Relaxed structures: amorphous In72Hf28 oxide

A learned potential made each cell by melting and quenching, and DFT then relaxed it at 0 K.

A cell of the glass, with its volume free (Hf11In28O64), relaxed in r2SCAN+rVV10:
103
Lattice="11.0044 0 0 0 11.0044 0 0 0 11.0044" pbc="T T T"
O 5.455 5.07 0.301
In 7.76 2.278 0.366
O 6.868 7.768 0.372
In 7.497 5.543 0.471
Hf 4.705 0.285 0.638
In 1.681 3.244 0.647
O 4.327 7.67 0.783
In 10.544 0.474 0.864
In 0.024 6.362 0.875
O 5.723 2.121 0.951
In 2.324 8.647 1.063
O 8.438 3.954 1.337
O 6.285 10.172 1.301
In 3.733 5.654 1.51
O 9.267 9.983 1.453
O 0.161 4.419 1.553
O 0.805 1.742 1.82
O 8.894 1.534 2.121
O 2.073 6.901 2.144
Hf 5.84 7.983 2.255
O 1.167 9.986 2.327
O 3.826 0.844 2.419
O 3.236 3.765 2.398
O 7.057 6.315 2.391
O 10.04 7.447 2.361
Hf 9.83 3.389 2.787
In 7.925 10.734 2.919
In 4.971 2.474 3.038
O 4.279 9.08 3.132
In 1.927 0.715 3.356
O 4.692 6.382 3.401
O 7.273 8.675 3.503
Hf 8.529 6.907 3.606
In 10.818 9.023 3.587
O 9.243 5.031 3.764
O 6.639 3.33 3.864
O 6.382 0.685 4.03
O 0.52 3.226 3.974
In 3.011 7.635 4.106
In 2.324 4.173 4.318
O 9.394 10.352 4.354
O 1.782 6.074 4.655
In 5.665 4.982 4.804
In 4.925 10.261 4.778
O 4.194 3.363 4.913
O 9.129 2.591 5.007
O 3.221 0.357 5.149
O 0.654 0.83 5.088
O 9.796 7.688 5.131
O 1.32 8.668 5.147
O 7.363 6.274 5.247
Hf 7.234 1.864 5.516
In 8.691 4.63 5.836
O 4.172 8.344 5.79
Hf 0.147 2.615 5.923
O 10.727 4.781 6.147
Hf 0.409 6.625 6.053
In 8.859 9.587 6.183
O 6.417 9.751 6.167
O 1.967 3.424 6.399
O 6.879 3.625 6.394
In 6.219 7.685 6.449
In 1.543 10.451 6.398
In 3.673 2.178 6.658
O 5.551 1.236 6.768
O 5.192 5.886 6.752
O 8.054 0.568 6.968
O 1.971 6.306 7.304
O 10.535 10.118 7.422
O 7.985 8.178 7.454
In 3.363 7.782 7.601
O 2.208 1.062 7.665
O 10.201 2.422 7.685
O 10.606 7.196 7.852
O 8.634 4.959 7.961
In 6.288 4.597 8.107
Hf 6.27 10.832 8.094
O 2.168 9.374 8.193
O 4.265 3.568 8.418
In 9.637 0.658 8.598
In 2.472 4.812 8.637
O 5.395 8.925 8.631
Hf 8.849 6.899 8.74
In 0.285 8.836 9.107
O 6.817 6.33 9.239
O 3.813 6.507 9.177
In 9.928 3.84 9.26
In 2.442 0.298 9.498
O 7.793 10.917 9.486
O 5.117 0.596 9.609
O 6.735 3.311 9.741
O 0.91 3.913 9.678
O 9.374 8.428 9.932
Hf 5.307 7.442 9.994
O 0.358 10.868 10.007
O 9.558 1.971 10.352
Hf 4.746 3.27 10.415
O 9.431 5.711 10.451
O 1.071 7.703 10.685
O 3.204 1.864 10.822
O 3.109 4.533 10.802
In 7.965 9.475 10.966
O 3.251 10.086 10.983
